Relaxed surfaces of Ti3B4C (R-3m)

Miller indices refer to the conventional cell with roughly a = 3.0 Å, c = 26.9 Å. A slab's termination, or an adsorbate's site, needn't be the most stable one. Unless it was free, the lattice is the bulk crystal's, which may come from another functional.

A (01-18) slab (20 B, 5 C and 15 Ti atoms), relaxed in r2SCAN:
40
Lattice="3.0357 0 0 0 11.3731 0 0 0 23.737" pbc="T T F"
B 1.518 0.707 7.524
B 0 4.844 7.464
C 0 8.149 7.623
Ti 1.518 6.644 7.71
Ti 0 2.404 7.761
B 1.518 4.233 7.879
Ti 1.518 9.575 7.859
B 0 0.107 8.031
B 1.518 3.167 9.386
B 0 10.412 9.492
Ti 1.518 0.812 9.837
Ti 0 5.023 9.767
C 1.518 6.498 9.787
Ti 0 7.997 9.862
B 0 2.603 10.068
B 1.518 9.827 10.156
B 0 1.573 11.502
B 1.518 8.788 11.583
Ti 1.518 3.395 11.814
C 0 4.891 11.868
Ti 1.518 6.387 11.923
Ti 0 10.577 11.868
B 1.518 0.993 12.154
B 0 8.209 12.235
B 1.518 11.328 13.581
B 0 7.178 13.669
Ti 0 1.785 13.875
C 1.518 3.283 13.95
Ti 1.518 8.969 13.9
Ti 0 4.759 13.97
B 0 10.743 14.245
B 1.518 6.614 14.351
B 0 9.675 15.706
Ti 1.518 0.207 15.878
B 1.518 5.549 15.858
Ti 1.518 3.137 16.027
Ti 0 7.377 15.976
C 0 1.633 16.114
B 1.518 9.074 16.213
B 0 4.937 16.273

A (0 1 -1 11) slab (24 B, 6 C and 18 Ti atoms), relaxed in r2SCAN with the first 18 atoms held:
48
Lattice="3.0357 0 0 1.5179 13.1576 0 0 0 25.3847" pbc="T T F"
Ti 1.518 8.835 10.877
B 1.518 11.275 10.929
B 1.518 2.228 11.49
B 3.036 10.605 11.495
Ti 3.036 12.995 11.493
B 3.036 1.557 12.056
Ti 3.036 3.998 12.108
C 1.518 5.453 12.387
Ti 3.036 6.909 12.667
B 3.036 9.349 12.718
B 3.036 0.302 13.28
B 1.518 8.679 13.284
Ti 1.518 11.069 13.282
B 3.036 12.789 13.846
Ti 1.518 2.071 13.897
C 3.036 3.527 14.177
Ti 1.518 4.983 14.456
B 1.518 7.423 14.507
B 3.036 2.087 7.549
Ti 1.518 3.653 7.929
B 1.518 1.402 7.99
B 1.518 6.108 8.038
B 3.036 5.449 8.374
Ti 3.036 7.849 8.546
C 1.518 9.336 8.713
B 1.518 0.007 9.08
Ti 3.036 10.726 9.161
Ti 3.036 1.725 9.742
B 3.036 4.15 9.677
B 1.518 12.516 9.655
B 1.518 3.488 10.259
Ti 1.518 5.918 10.332
C 3.036 7.377 10.579
Ti 3.036 9.155 15.038
B 3.036 6.759 15.103
B 3.036 11.526 15.076
Ti 3.036 0.114 15.65
B 1.518 10.85 15.648
C 1.518 1.624 16.035
Ti 3.036 3.104 16.208
B 3.036 5.488 16.437
B 1.518 4.821 16.774
Ti 1.518 7.251 16.821
B 1.518 9.561 16.943
B 3.036 8.891 17.333
Ti 3.036 11.337 17.356
Ti 1.518 0.966 17.945
C 1.518 12.791 17.871

A (01-15) slab (40 B, 10 C and 30 Ti atoms), relaxed in r2SCAN:
80
Lattice="3.0357 0 0 0 19.9397 0 0 0 26.5074" pbc="T T F"
Ti 0 11.895 7.499
B 0 0.001 7.607
B 1.518 10.262 7.563
B 1.518 19.757 8.066
B 0 9.796 8.206
Ti 0 17.789 8.334
Ti 1.518 7.945 8.417
C 1.518 16.356 8.397
C 0 6.511 8.462
Ti 1.518 5.073 8.844
Ti 0 14.965 8.791
B 0 3.28 8.94
B 1.518 13.075 8.852
B 1.518 2.791 9.501
B 0 12.676 9.631
Ti 0 0.986 9.656
B 1.518 19.052 9.725
Ti 1.518 10.892 9.804
B 0 9.085 9.853
B 0 18.629 10.506
B 1.518 8.66 10.621
Ti 1.518 16.766 10.617
Ti 0 6.827 10.694
C 1.518 5.355 10.914
C 0 15.283 10.852
Ti 1.518 13.833 11.145
B 1.518 2.032 11.16
Ti 0 3.907 11.172
B 0 11.977 11.263
B 0 1.6 11.919
B 1.518 11.554 12.033
Ti 1.518 19.731 12.006
Ti 0 9.753 12.141
B 0 17.915 12.113
B 1.518 7.949 12.23
B 1.518 17.485 12.876
Ti 1.518 5.665 13.021
B 0 7.521 12.986
Ti 0 15.619 12.959
C 0 4.193 13.254
C 1.518 14.163 13.254
B 0 0.865 13.522
Ti 1.518 2.721 13.486
Ti 0 12.706 13.548
B 1.518 10.84 13.632
B 1.518 0.436 14.278
B 0 10.41 14.394
Ti 0 18.572 14.367
Ti 1.518 8.594 14.502
B 1.518 16.771 14.474
B 0 6.785 14.589
B 0 16.348 15.244
Ti 0 4.479 15.336
B 1.518 6.353 15.348
Ti 1.518 14.493 15.362
C 1.518 3.031 15.593
C 0 13.042 15.656
Ti 0 1.558 15.814
Ti 1.518 11.559 15.89
B 1.518 19.665 15.886
B 0 9.696 16.001
Ti 1.518 17.433 16.704
B 0 19.24 16.654
B 1.518 9.273 16.782
Ti 0 7.399 16.852
B 0 15.649 16.877
B 1.518 5.594 17.006
B 0 5.106 17.567
Ti 1.518 3.313 17.663
Ti 0 13.36 17.717
B 1.518 15.25 17.655
C 0 1.874 18.045
Ti 1.518 0.441 18.09
C 1.518 11.969 18.111
Ti 0 10.536 18.173
B 0 18.53 18.301
B 1.518 8.568 18.442
B 0 8.385 18.9
B 1.518 18.063 18.944
Ti 0 16.43 19.008
